Relaxed point defects in C3OF2 (P21/c)

Each is one defect in a periodic cell, named by the atoms that it adds and removes. Nearby atoms may have rearranged, and its site needn't be the most stable one. Unless it was free, the lattice is the bulk crystal's, which may come from another functional.

Se in place of one C atom (C47F32O16Se), loosely relaxed in r2SCAN+rVV10:
96
Lattice="0 10.3212 0 -3.8427 5.1606 -8.1006 -13.0823 0 0.1933" pbc="T T T"
C -5.022 11.186 -8.051
F -6.123 6.735 -8.008
C -11.416 6.076 -7.94
C -11.487 11.197 -7.939
F -6.063 11.991 -7.878
F -12.39 6.972 -7.778
F -12.486 12.061 -7.789
Se -15.115 5.653 -7.688
C -3.865 6.539 -7.465
C -3.815 11.53 -7.278
C -9.128 5.329 -7.223
C -9.172 10.516 -7.232
C -15.748 10.625 -7.208
C -10.212 6.318 -7.125
C -10.288 11.47 -7.126
O -3.806 7.437 -6.675
O -3.77 12.537 -6.577
F -8.051 5.568 -6.487
F -8.102 10.782 -6.494
F -14.669 10.916 -6.492
O -10.124 7.315 -6.421
O -10.217 12.469 -6.42
F -14.859 5.67 -5.911
O -5.297 4.74 -5.541
O -11.894 4.776 -5.53
F -7.491 8.211 -5.456
O -11.926 9.892 -5.476
O -5.379 9.907 -5.522
F -13.994 13.393 -5.495
F -7.451 13.404 -5.452
F -14.063 8.252 -5.258
C -5.238 3.733 -4.847
C -11.823 3.775 -4.827
C -5.302 8.901 -4.827
C -6.413 7.937 -4.732
C -11.837 8.908 -4.749
C -12.937 13.137 -4.739
C -6.37 13.115 -4.738
C -12.953 7.966 -4.582
F -3.023 4.267 -4.177
F -9.618 4.351 -4.162
F -9.615 9.507 -4.169
F -3.099 9.483 -4.161
C -4.036 3.424 -4.045
C -10.625 3.501 -4.007
C -10.608 8.642 -3.98
C -4.094 8.609 -4.034
C -6.333 6.857 -3.942
C -12.875 12.082 -3.914
C -6.313 12.052 -3.924
F -7.327 5.985 -3.807
C -12.85 6.91 -3.762
F -13.871 11.216 -3.768
F -7.335 11.216 -3.761
F -13.836 6.052 -3.545
C -3.975 2.344 -3.253
C -4.008 7.524 -3.252
C -10.573 2.45 -3.178
C -10.495 7.578 -3.173
C -5.125 6.57 -3.149
C -5.109 11.74 -3.133
C -11.682 11.815 -3.1
C -11.602 6.62 -3.028
F -2.891 2.039 -2.548
O -5.046 5.564 -2.455
F -2.929 7.236 -2.54
F -9.38 7.304 -2.506
F -9.513 2.18 -2.422
O -11.485 5.596 -2.367
O -5.054 10.739 -2.426
O -11.612 10.802 -2.404
O -6.682 3.013 -1.452
O -13.203 3.016 -1.356
F -2.314 4.626 -1.446
F -8.792 4.713 -1.388
O -6.702 8.179 -1.438
F -8.774 9.922 -1.368
O -13.394 7.97 -1.326
F -2.304 9.629 -1.276
C -6.603 4.021 -0.759
C -13.163 4.05 -0.684
C -1.225 4.946 -0.749
C -7.717 4.978 -0.657
C -6.598 9.182 -0.742
C -1.168 10.001 -0.711
C -13.165 8.992 -0.65
C -7.682 10.174 -0.647
F -10.975 8.246 -0.291
C -1.156 0.859 -0.051
F -4.402 3.433 -0.104
F -4.427 8.523 -0.068
F -10.94 3.538 -0.024
C -5.399 4.298 0.047
C -11.922 9.178 -0.014
C -11.967 4.386 0.099
C -5.392 9.424 0.07

Se in place of one C atom (C47F32O16Se, charge +1, atomic moments summing to 0.7 μB), loosely relaxed in r2SCAN+rVV10:
96
Lattice="0 10.3212 0 -3.8427 5.1606 -8.1006 -13.0823 0 0.1933" pbc="T T T"
C -4.979 6.007 -7.987
F -6.007 6.84 -8.046
C -11.438 6.05 -7.915
C -11.405 11.228 -7.862
F -5.831 12.271 -7.928
F -12.392 6.966 -7.808
C -3.606 11.597 -7.567
F -12.352 12.131 -7.645
C -16.024 13.864 -7.531
C -9.055 10.488 -7.362
C -15.665 10.639 -7.444
C -9.102 5.4 -7.254
F -14.384 5.676 -7.142
C -10.224 6.344 -7.136
C -3.941 6.452 -7.088
C -10.142 11.456 -7.133
F -14.495 10.879 -6.856
O -3.388 12.8 -6.923
F -7.909 10.735 -6.743
F -7.99 5.732 -6.603
O -3.836 7.542 -6.598
O -10.143 7.363 -6.458
O -10 12.418 -6.388
Se -15.723 5.063 -6.202
F -7.17 13.715 -5.711
O -4.756 4.494 -5.616
O -11.756 4.593 -5.47
O -5.441 10.039 -5.482
F -14.084 8.174 -5.439
F -7.542 8.312 -5.414
O -12.013 9.951 -5.433
F -13.917 13.298 -5.389
C -5.003 3.587 -4.786
C -11.903 8.917 -4.788
C -5.357 9.028 -4.798
C -6.305 13.261 -4.819
C -11.715 3.613 -4.735
C -12.981 7.909 -4.741
C -6.449 8.038 -4.718
C -12.868 13.034 -4.599
F -9.481 4.087 -4.079
F -9.735 9.552 -4.068
F -3.173 9.652 -4.105
F -7.689 11.534 -4.071
C -12.864 6.808 -3.99
C -6.332 6.932 -3.965
C -10.698 8.64 -3.984
C -4.145 8.75 -3.999
C -6.557 12.2 -4.032
C -10.539 3.304 -3.901
F -13.854 5.912 -3.887
F -7.295 6.023 -3.862
C -4.009 3.149 -3.825
F -2.848 3.804 -3.804
C -12.889 12.036 -3.709
F -13.947 11.248 -3.541
C -4.022 7.643 -3.251
C -11.662 6.535 -3.181
C -5.102 6.639 -3.204
C -10.584 7.537 -3.229
C -5.528 11.681 -3.11
C -4.261 2.114 -3.016
C -10.552 2.304 -3.004
C -11.724 11.749 -2.843
O -4.965 5.577 -2.607
F -2.915 7.355 -2.576
O -11.574 5.519 -2.502
F -9.505 7.275 -2.503
O -5.671 10.627 -2.515
F -3.38 1.666 -2.153
F -9.514 2.039 -2.225
O -11.73 10.805 -2.063
O -6.786 3.077 -1.534
O -13.181 8.216 -1.482
F -2.131 9.855 -1.487
O -13.494 2.991 -1.346
F -2.457 4.802 -1.258
O -6.67 8.118 -1.331
F -8.864 4.793 -1.237
F -8.803 9.789 -1.239
C -6.651 4.042 -0.786
C -13.312 4.04 -0.699
C -1.27 5.036 -0.714
C -6.596 9.133 -0.65
C -1.126 10.048 -0.652
C -7.733 5.017 -0.58
C -13.182 9.006 -0.559
C -7.713 10.091 -0.548
F -4.447 3.348 -0.26
F -11.09 3.406 -0.16
C -5.392 4.262 -0.053
F -4.338 8.63 -0.119
C -12.047 4.318 -0.038
C -1.039 6.181 -0.008
F -10.974 8.44 0.037
C -5.356 9.467 0.079

Se in place of one C atom (C47F32O16Se, charge +1, atomic moments summing to 0.7 μB), loosely relaxed in HSE06:
96
Lattice="0 10.3212 0 -3.8427 5.1606 -8.1006 -13.0823 0 0.1933" pbc="T T T"
C -4.994 5.976 -7.988
F -6.005 6.815 -8.028
C -11.449 6.043 -7.905
C -11.406 11.229 -7.856
F -5.826 12.265 -7.932
F -12.396 6.952 -7.788
C -3.608 11.599 -7.567
F -12.345 12.124 -7.63
C -16.041 13.849 -7.543
C -9.055 10.486 -7.359
C -15.672 10.645 -7.427
C -9.109 5.399 -7.256
F -14.438 5.668 -7.188
C -10.234 6.332 -7.13
C -3.945 6.392 -7.084
C -10.142 11.448 -7.131
O -3.384 12.801 -6.94
F -14.515 10.879 -6.834
F -7.918 10.73 -6.742
F -8.011 5.729 -6.603
O -3.827 7.47 -6.59
O -10.158 7.333 -6.444
O -10.001 12.395 -6.384
Se -15.733 5.032 -6.231
F -7.148 13.731 -5.713
O -4.725 4.479 -5.61
O -11.742 4.568 -5.458
O -5.426 10.002 -5.492
F -14.065 8.184 -5.436
F -7.533 8.309 -5.403
O -12.001 9.935 -5.435
F -13.892 13.293 -5.386
C -4.988 3.582 -4.794
C -11.893 8.913 -4.788
C -5.347 9.004 -4.804
C -6.295 13.268 -4.83
C -11.704 3.599 -4.725
C -12.976 7.917 -4.736
C -6.449 8.03 -4.714
C -12.86 13.027 -4.594
F -9.482 4.076 -4.068
F -9.733 9.546 -4.077
F -3.164 9.621 -4.138
F -7.688 11.565 -4.075
C -12.866 6.828 -3.983
C -6.333 6.936 -3.959
C -10.688 8.641 -3.988
C -4.13 8.728 -4.02
C -6.559 12.22 -4.045
C -10.531 3.296 -3.892
F -13.849 5.942 -3.877
C -4.002 3.142 -3.828
F -2.853 3.796 -3.811
F -7.291 6.037 -3.849
C -12.889 12.041 -3.704
F -13.939 11.259 -3.54
C -4.016 7.633 -3.269
C -11.663 6.555 -3.178
C -5.103 6.64 -3.208
C -10.58 7.547 -3.234
C -5.53 11.7 -3.127
C -4.254 2.113 -3.025
C -10.551 2.307 -2.997
C -11.727 11.759 -2.84
O -4.97 5.593 -2.606
F -2.922 7.343 -2.593
O -11.578 5.551 -2.499
F -9.51 7.282 -2.513
O -5.684 10.661 -2.529
F -3.392 1.659 -2.162
F -9.529 2.038 -2.216
O -11.738 10.831 -2.056
O -6.78 3.107 -1.535
O -13.185 8.243 -1.506
F -2.139 9.841 -1.488
O -13.485 3.02 -1.329
O -6.67 8.147 -1.332
F -8.849 4.813 -1.234
F -2.439 4.812 -1.25
F -8.801 9.793 -1.229
C -6.65 4.058 -0.786
C -13.305 4.059 -0.677
C -1.265 5.045 -0.704
C -6.598 9.152 -0.654
C -1.144 10.035 -0.66
C -7.729 5.031 -0.577
C -13.192 8.997 -0.568
C -7.719 10.1 -0.544
F -4.457 3.364 -0.261
F -11.094 3.425 -0.138
C -5.393 4.271 -0.051
F -4.348 8.652 -0.129
C -12.045 4.328 -0.02
C -1.036 6.187 -0.002
F -11.005 8.428 0.019
C -5.357 9.481 0.071

Se in place of one C atom (C47F32O16Se), relaxed in HSE06:
96
Lattice="0 10.3212 0 -3.8427 5.1606 -8.1006 -13.0823 0 0.1933" pbc="T T T"
F -6.101 6.747 -8.019
C -5.033 11.163 -8.036
C -11.417 6.071 -7.939
C -11.491 11.189 -7.938
F -6.063 11.962 -7.85
F -12.384 6.959 -7.778
F -12.483 12.043 -7.787
Se -15.143 5.65 -7.638
C -3.858 6.521 -7.465
C -3.826 11.492 -7.259
C -9.125 5.329 -7.232
C -9.174 10.515 -7.228
C -15.755 10.595 -7.205
C -10.213 6.309 -7.127
C -10.293 11.461 -7.128
O -3.81 7.427 -6.691
F -8.058 5.57 -6.502
F -8.121 10.781 -6.485
F -14.69 10.883 -6.489
O -3.785 12.467 -6.536
O -10.128 7.29 -6.418
O -10.227 12.449 -6.424
F -14.924 5.621 -5.87
O -5.28 4.714 -5.531
O -11.91 4.757 -5.538
F -7.481 8.206 -5.45
O -11.92 9.865 -5.483
O -5.375 9.876 -5.526
F -13.989 13.379 -5.499
F -7.437 13.412 -5.436
F -14.039 8.232 -5.266
C -5.23 3.721 -4.835
C -11.833 3.768 -4.837
C -11.831 8.898 -4.751
C -5.297 8.882 -4.833
C -6.413 7.929 -4.733
C -12.942 13.129 -4.745
C -6.368 13.115 -4.725
C -12.944 7.959 -4.58
F -3.026 4.241 -4.157
F -9.64 4.359 -4.18
F -9.622 9.508 -4.176
F -3.099 9.461 -4.187
C -4.033 3.407 -4.032
C -10.633 3.506 -4.024
C -10.601 8.645 -3.983
C -4.086 8.596 -4.049
C -6.334 6.863 -3.939
C -12.879 12.088 -3.917
C -6.321 12.059 -3.916
F -7.32 5.998 -3.796
F -13.864 11.226 -3.766
F -7.339 11.235 -3.755
C -12.842 6.923 -3.749
F -13.814 6.067 -3.529
C -4.005 7.525 -3.262
C -3.978 2.333 -3.248
C -10.572 2.465 -3.198
C -5.126 6.58 -3.15
C -10.488 7.596 -3.171
C -5.117 11.741 -3.132
C -11.683 11.834 -3.107
C -11.593 6.642 -3.019
F -2.938 7.239 -2.551
F -2.905 2.02 -2.549
F -9.519 2.198 -2.451
F -9.385 7.329 -2.504
O -11.477 5.632 -2.354
O -5.052 5.592 -2.448
O -5.068 10.748 -2.432
O -11.606 10.839 -2.407
F -2.308 4.636 -1.452
O -6.665 3.039 -1.45
O -13.206 3.055 -1.387
F -8.766 4.715 -1.395
O -6.695 8.207 -1.443
F -8.757 9.94 -1.37
O -13.386 7.998 -1.32
F -2.287 9.637 -1.282
C -6.592 4.034 -0.757
C -1.234 4.949 -0.752
C -13.167 4.06 -0.696
C -7.709 4.983 -0.659
C -6.592 9.198 -0.748
C -1.17 10.007 -0.707
C -13.162 9.001 -0.633
C -7.679 10.183 -0.649
F -10.965 8.29 -0.283
C -1.159 0.855 -0.051
F -10.946 3.547 -0.065
F -4.401 3.454 -0.1
F -4.43 8.541 -0.08
C -5.392 4.31 0.049
C -11.92 9.202 -0.013
C -11.964 4.383 0.082
C -5.386 9.436 0.061

Se in place of one C atom (C47F32O16Se, charge +2), loosely relaxed in HSE06:
96
Lattice="0 10.3212 0 -3.8427 5.1606 -8.1006 -13.0823 0 0.1933" pbc="T T T"
C -4.979 5.991 -7.978
F -5.957 6.865 -8.047
C -11.453 6.03 -7.897
F -12.409 6.931 -7.775
C -11.413 11.215 -7.85
F -5.826 12.294 -7.846
C -3.611 11.595 -7.569
F -12.365 12.098 -7.622
C -16.026 13.884 -7.507
C -9.051 10.505 -7.37
C -15.661 10.638 -7.421
C -9.103 5.407 -7.271
F -14.433 5.651 -7.076
C -10.234 6.334 -7.133
C -3.902 6.406 -7.105
C -10.15 11.451 -7.128
O -3.37 12.758 -6.953
F -7.907 10.766 -6.769
F -14.533 10.883 -6.804
O -3.716 7.517 -6.711
F -7.998 5.746 -6.633
O -10.16 7.335 -6.446
O -10.02 12.394 -6.374
Se -15.752 5.024 -6.148
F -7.16 13.734 -5.713
O -4.725 4.432 -5.636
O -5.341 9.981 -5.605
F -14.069 8.14 -5.455
O -11.75 4.583 -5.41
F -7.494 8.348 -5.449
O -12.005 9.886 -5.428
F -13.883 13.274 -5.366
C -5.297 9.012 -4.869
C -5.003 3.563 -4.784
C -11.897 8.86 -4.789
C -6.316 13.268 -4.824
C -11.691 3.592 -4.711
C -12.993 7.874 -4.738
C -6.42 8.067 -4.749
C -12.842 13.006 -4.588
F -3.115 9.619 -4.193
C -4.093 8.74 -4.063
F -9.731 9.47 -4.07
F -7.706 11.551 -4.097
F -9.475 4.072 -4.049
C -12.905 6.802 -3.955
C -6.329 6.985 -3.969
C -10.694 8.579 -3.984
C -6.585 12.212 -4.047
C -10.512 3.277 -3.887
C -4.028 3.131 -3.807
F -2.872 3.779 -3.783
F -13.9 5.928 -3.834
F -7.299 6.105 -3.845
C -12.862 12.006 -3.709
F -13.912 11.225 -3.541
C -4 7.663 -3.283
C -5.097 6.679 -3.219
C -10.612 7.496 -3.206
C -11.723 6.541 -3.122
C -5.561 11.678 -3.128
C -4.293 2.103 -3.005
C -10.522 2.274 -3.005
C -11.7 11.733 -2.84
O -4.964 5.628 -2.625
F -2.916 7.377 -2.589
O -5.704 10.619 -2.566
F -9.561 7.233 -2.46
O -11.681 5.573 -2.378
F -9.502 2.012 -2.218
F -3.432 1.652 -2.14
O -11.734 10.836 -2.018
O -6.763 3.103 -1.534
F -2.119 9.867 -1.5
O -13.51 3.119 -1.403
O -13.214 8.183 -1.411
F -2.454 4.887 -1.305
O -6.67 8.133 -1.328
F -8.854 4.783 -1.216
F -8.809 9.77 -1.207
C -13.323 4.121 -0.76
C -6.639 4.054 -0.785
C -1.312 5.126 -0.746
C -6.597 9.14 -0.653
C -1.142 10.052 -0.653
C -7.729 5.014 -0.569
C -13.21 8.996 -0.522
C -7.724 10.083 -0.533
F -4.426 3.398 -0.278
F -11.098 3.477 -0.25
C -5.38 4.287 -0.06
C -12.015 4.365 -0.074
F -4.34 8.661 -0.144
C -1.076 6.213 0.011
F -10.999 8.475 0.051
C -5.354 9.484 0.062

V in place of one C atom (C47F32O16V, charge +1), loosely relaxed in r2SCAN+rVV10:
96
Lattice="0 10.3212 0 -3.8427 5.1606 -8.1006 -13.0823 0 0.1933" pbc="T T T"
C -11.603 5.976 -7.971
C -4.951 11.285 -8.014
C -5.001 6.129 -7.915
C -11.45 11.097 -7.911
C -15.837 14.727 -7.89
F -12.593 6.845 -7.84
F -5.931 12.165 -7.824
F -6.011 6.98 -7.747
F -12.44 11.964 -7.733
C -9.281 5.291 -7.288
C -9.105 10.427 -7.29
C -10.393 6.255 -7.175
C -15.713 10.554 -7.165
C -10.213 11.391 -7.158
C -3.738 11.512 -7.209
C -15.76 5.458 -7.057
C -3.801 6.392 -7.098
F -8.198 5.532 -6.562
F -7.991 10.702 -6.612
O -10.305 7.257 -6.479
O -10.112 12.41 -6.487
F -14.624 10.792 -6.442
O -3.675 12.449 -6.416
F -14.678 5.71 -6.337
O -3.753 7.359 -6.336
F -7.775 8.01 -5.669
F -13.634 8.218 -5.742
O -12.012 4.692 -5.493
O -5.561 4.869 -5.489
O -5.168 9.684 -5.474
O -11.618 9.947 -5.406
F -14.126 13.329 -5.216
F -7.534 13.327 -5.227
C -6.704 7.819 -4.909
C -5.574 8.628 -4.942
C -11.898 3.718 -4.759
C -5.363 3.886 -4.782
C -12.732 7.965 -4.809
C -11.602 8.907 -4.76
C -12.992 13.073 -4.571
C -6.372 13.142 -4.635
F -9.684 4.358 -4.213
F -3.197 4.673 -4.208
F -2.229 8.875 -4.243
V -3.923 9.141 -4.052
C -10.65 3.464 -4.016
C -4.098 3.723 -4.041
C -6.606 6.829 -3.98
F -9.422 9.384 -3.96
C -12.834 6.968 -3.917
C -10.475 8.575 -3.876
C -6.083 12.018 -3.949
F -7.592 5.991 -3.789
F -13.897 6.175 -3.818
F -6.955 11.022 -3.791
C -12.839 12.003 -3.779
F -13.802 11.105 -3.588
C -4.761 11.825 -3.404
C -3.829 2.591 -3.349
C -10.493 2.392 -3.226
C -5.399 6.569 -3.121
C -10.534 7.521 -3.051
O -4.367 10.646 -3.081
C -11.713 6.634 -3.023
C -4.345 7.585 -3.049
C -11.592 11.754 -3.031
F -2.657 2.367 -2.773
F -9.355 2.13 -2.592
O -5.345 5.503 -2.513
O -11.73 5.623 -2.33
O -11.486 10.788 -2.286
F -9.542 7.189 -2.235
F -3.382 7.23 -2.189
O -6.792 8.151 -1.552
O -6.688 2.898 -1.446
F -2.325 4.823 -1.431
F -8.929 9.798 -1.382
F -2.329 9.982 -1.356
O -13.338 3.055 -1.309
F -8.817 4.59 -1.294
O -13.283 8.294 -1.306
C -6.727 9.124 -0.804
C -6.605 3.905 -0.749
C -13.219 4.078 -0.65
C -1.224 5.069 -0.733
C -7.845 10.063 -0.669
C -7.713 4.863 -0.61
C -13.201 9.286 -0.595
C -1.231 10.242 -0.648
F -4.372 3.342 -0.193
F -4.512 8.539 -0.158
F -11.019 3.44 -0.048
C -5.371 4.2 0.006
C -5.517 9.398 -0.011
C -11.982 4.334 0.119
F -10.996 8.708 0.059

V in place of one C atom (C47F32O16V, charge -1), loosely relaxed in r2SCAN+rVV10:
96
Lattice="0 10.3212 0 -3.8427 5.1606 -8.1006 -13.0823 0 0.1933" pbc="T T T"
F -8.201 8.618 -7.974
C -4.947 6.058 -7.893
C -9.189 9.504 -7.899
C -11.383 11.3 -7.918
F -6.036 11.91 -7.943
F -12.53 6.869 -7.8
F -5.934 6.944 -7.756
F -12.376 12.184 -7.808
C -9.25 5.208 -7.497
C -3.781 11.453 -7.354
C -10.324 6.189 -7.267
C -15.7 10.571 -7.332
C -15.709 5.364 -7.126
C -3.712 6.337 -7.15
C -9.115 10.593 -7.121
C -10.199 11.581 -7.095
F -8.123 5.339 -6.807
F -14.568 10.951 -6.753
O -3.743 12.46 -6.651
F -14.588 5.613 -6.458
O -10.217 7.131 -6.492
O -3.574 7.35 -6.465
F -8.06 10.856 -6.355
O -10.126 12.608 -6.427
F -13.817 8.284 -5.632
O -12.049 4.743 -5.486
O -11.687 9.92 -5.512
O -5.708 9.628 -5.414
F -14.073 13.26 -5.366
F -7.863 7.314 -5.29
O -5.693 5.218 -4.955
F -2.734 9.66 -4.96
C -5.831 8.455 -4.871
F -7.682 3.3 -4.76
C -11.922 3.763 -4.761
C -12.838 8.002 -4.788
C -11.677 8.903 -4.826
C -6.627 7.407 -4.741
C -12.968 13.054 -4.659
C -5.437 3.975 -4.427
C -6.446 3.019 -4.331
F -3.139 4.475 -4.195
V -4.273 9.358 -4.175
F -9.801 4.548 -4.066
F -9.465 9.362 -4.114
C -4.154 3.61 -4.026
C -6.134 6.237 -4.002
C -10.52 8.564 -3.983
C -10.706 3.583 -3.943
C -12.893 6.984 -3.917
C -12.788 11.975 -3.882
F -13.95 6.191 -3.793
F -13.692 11.009 -3.766
C -6.193 12.094 -3.791
F -7.202 11.219 -3.638
C -3.9 2.362 -3.482
C -4.918 11.734 -3.35
F -7.154 5.656 -3.268
C -4.113 7.674 -3.3
C -10.534 2.508 -3.16
F -2.656 2.051 -3.085
C -4.948 6.522 -3.054
C -11.74 6.646 -3.068
C -10.554 7.516 -3.15
C -11.569 11.783 -3.072
O -4.7 10.504 -2.807
F -2.957 7.613 -2.557
F -9.434 2.312 -2.44
O -11.747 5.646 -2.36
F -9.531 7.178 -2.378
O -11.436 10.786 -2.372
O -4.749 5.708 -2.148
O -6.927 8.218 -1.799
F -8.998 9.932 -1.471
F -2.318 4.472 -1.418
O -13.224 2.866 -1.316
O -6.623 3.024 -1.278
F -8.715 4.745 -1.276
O -13.31 8.221 -1.337
F -2.332 9.946 -1.314
C -6.793 9.165 -1.035
C -7.872 10.134 -0.8
C -13.165 3.906 -0.663
C -1.226 4.816 -0.745
C -6.529 4.059 -0.63
C -7.625 5.043 -0.58
C -13.211 9.199 -0.598
C -1.222 10.16 -0.612
F -4.595 8.466 -0.469
C -5.554 9.366 -0.271
F -10.904 3.467 -0.129
C -11.94 4.284 0.047
C -1.161 5.923 0.012
F -10.988 8.599 -0.033
C -7.721 0.827 0.062
C -11.985 9.462 0.162

V in place of one C atom (C47F32O16V, atomic moments summing to 0.7 μB), loosely relaxed in r2SCAN+rVV10:
96
Lattice="0 10.3212 0 -3.8427 5.1606 -8.1006 -13.0823 0 0.1933" pbc="T T T"
F -8.205 8.59 -7.953
F -6.024 11.956 -7.959
C -4.969 6.07 -7.938
C -9.197 9.472 -7.87
C -11.385 11.283 -7.907
F -12.527 6.845 -7.778
F -5.951 6.954 -7.776
F -12.367 12.178 -7.812
C -9.236 5.204 -7.463
C -3.778 11.457 -7.356
C -15.7 10.562 -7.331
C -10.319 6.179 -7.235
C -3.736 6.334 -7.173
C -15.722 5.362 -7.135
C -9.117 10.568 -7.104
C -10.199 11.563 -7.082
F -8.112 5.355 -6.773
F -14.577 10.923 -6.725
O -3.738 12.442 -6.625
O -10.211 7.12 -6.462
O -3.625 7.33 -6.467
F -14.621 5.607 -6.441
F -8.053 10.839 -6.354
O -10.117 12.594 -6.423
F -13.829 8.262 -5.619
O -12.057 4.727 -5.499
O -5.652 9.619 -5.46
O -11.702 9.906 -5.507
F -14.08 13.25 -5.356
F -7.82 7.386 -5.271
O -5.668 5.237 -4.949
C -5.763 8.46 -4.906
F -2.73 9.631 -4.872
F -7.675 3.331 -4.798
C -11.925 3.751 -4.772
C -6.583 7.421 -4.76
C -12.841 7.98 -4.783
C -11.686 8.89 -4.822
C -12.97 13.042 -4.658
C -6.452 3.039 -4.352
C -5.429 3.984 -4.422
F -3.14 4.495 -4.158
F -9.807 4.533 -4.084
F -9.477 9.358 -4.108
V -4.294 9.426 -4.15
C -10.709 3.567 -3.957
C -4.15 3.624 -4.006
C -6.131 6.235 -4.002
C -10.528 8.555 -3.977
C -12.887 6.956 -3.919
C -12.792 11.965 -3.88
F -13.941 6.157 -3.792
F -13.699 11.004 -3.751
C -6.205 12.114 -3.81
F -7.206 11.232 -3.676
C -3.907 2.375 -3.458
F -7.182 5.685 -3.304
C -4.099 7.689 -3.265
C -4.937 11.757 -3.348
C -10.528 2.496 -3.171
C -11.731 6.627 -3.07
C -10.55 7.504 -3.146
C -11.569 11.779 -3.076
F -2.676 2.054 -3.04
C -4.975 6.531 -3.022
O -4.747 10.518 -2.792
F -2.928 7.544 -2.616
F -9.428 2.301 -2.455
O -11.736 5.628 -2.361
F -9.524 7.173 -2.375
O -11.438 10.791 -2.364
O -4.776 5.741 -2.113
O -6.862 8.249 -1.821
F -8.974 9.92 -1.469
O -13.25 2.902 -1.352
F -2.325 4.523 -1.447
O -13.316 8.244 -1.376
F -2.339 9.953 -1.369
O -6.623 3.009 -1.269
F -8.718 4.726 -1.265
C -6.762 9.172 -1.02
C -1.233 4.86 -0.775
C -7.857 10.121 -0.784
C -13.176 3.933 -0.695
C -1.236 10.181 -0.664
C -6.539 4.032 -0.602
C -7.635 5.019 -0.559
C -13.214 9.218 -0.642
F -4.56 8.475 -0.457
C -5.529 9.363 -0.24
F -10.928 3.452 -0.14
F -11.001 8.605 -0.054
C -11.947 4.287 0.032
C -1.16 5.958 -0.009
C -7.715 0.809 0.088
C -11.988 9.473 0.135

V in place of one C atom (C47F32O16V, charge +2, atomic moments summing to 0.8 μB), relaxed in r2SCAN+rVV10:
96
Lattice="0 10.3212 0 -3.8427 5.1606 -8.1006 -13.0823 0 0.1933" pbc="T T T"
F -6.086 7.039 -8.013
C -15.755 9.529 -7.852
C -4.662 11.565 -7.926
C -11.501 5.919 -7.827
C -11.454 11.226 -7.827
F -5.551 12.548 -7.755
F -12.513 6.749 -7.61
F -12.444 12.081 -7.599
C -4.063 5.952 -7.495
C -9.059 10.605 -7.379
C -9.118 5.324 -7.286
C -10.243 6.266 -7.138
C -15.532 10.599 -7.057
C -10.196 11.504 -7.109
C -16.484 11.694 -7.025
F -7.911 10.907 -6.785
F -7.985 5.646 -6.663
V -16.211 4.408 -6.459
F -14.563 4.942 -6.489
O -3.647 6.496 -6.484
O -10.128 7.307 -6.503
O -16.178 12.756 -6.4
F -14.429 10.742 -6.349
O -10.098 12.452 -6.34
O -5.046 4.291 -5.94
O -5.389 10.108 -5.569
F -7.457 13.403 -5.573
F -14.008 7.977 -5.504
F -7.555 8.463 -5.534
O -11.985 9.813 -5.48
O -11.636 4.597 -5.336
F -13.728 13.184 -5.233
C -5.227 3.528 -4.946
C -5.336 9.065 -4.92
C -12.909 7.743 -4.796
C -6.475 8.13 -4.845
C -11.851 8.773 -4.85
C -6.461 13.142 -4.748
C -11.562 3.631 -4.591
F -3.017 4.063 -4.365
C -12.682 12.999 -4.444
F -3.09 9.543 -4.329
C -4.116 8.705 -4.179
C -4.112 3.313 -4.061
C -6.411 7.01 -4.103
F -9.701 9.464 -4.112
F -7.414 6.152 -3.998
C -12.809 6.688 -3.975
C -10.644 8.531 -4.032
F -9.361 4.215 -3.925
F -13.805 5.819 -3.801
C -6.493 12.149 -3.831
C -10.38 3.386 -3.744
F -7.523 11.35 -3.695
C -12.672 12.033 -3.517
C -5.185 6.647 -3.372
C -4.054 7.596 -3.428
F -13.711 11.21 -3.337
C -10.536 7.461 -3.23
C -4.132 2.404 -3.087
C -11.642 6.5 -3.1
C -5.31 11.818 -2.987
C -10.364 2.401 -2.83
O -5.077 5.568 -2.798
F -2.969 7.233 -2.765
C -11.528 11.849 -2.622
F -9.479 7.245 -2.459
O -5.254 10.778 -2.359
F -3.096 2.192 -2.314
O -11.611 5.598 -2.263
O -13.726 8.397 -2.052
F -9.327 2.171 -2.042
F -2.685 10.095 -1.762
O -11.528 11.009 -1.723
O -6.733 3.103 -1.503
O -6.684 8.092 -1.422
O -13.411 3.221 -1.165
F -8.887 4.735 -1.159
F -2.205 5.177 -1.249
C -13.605 9.247 -1.191
F -8.874 9.682 -1.162
C -1.572 10.251 -1.105
C -6.623 4.084 -0.772
F -11.394 8.646 -0.761
C -6.62 9.079 -0.698
C -1.072 5.335 -0.606
C -13.167 4.231 -0.525
C -7.745 5.005 -0.538
C -7.758 9.997 -0.516
F -4.351 3.548 -0.349
C -12.444 9.255 -0.269
C -1.363 0.94 -0.219
F -4.361 8.564 -0.167
C -5.353 4.387 -0.09
C -5.381 9.397 0.04
F -11.04 3.394 0.102
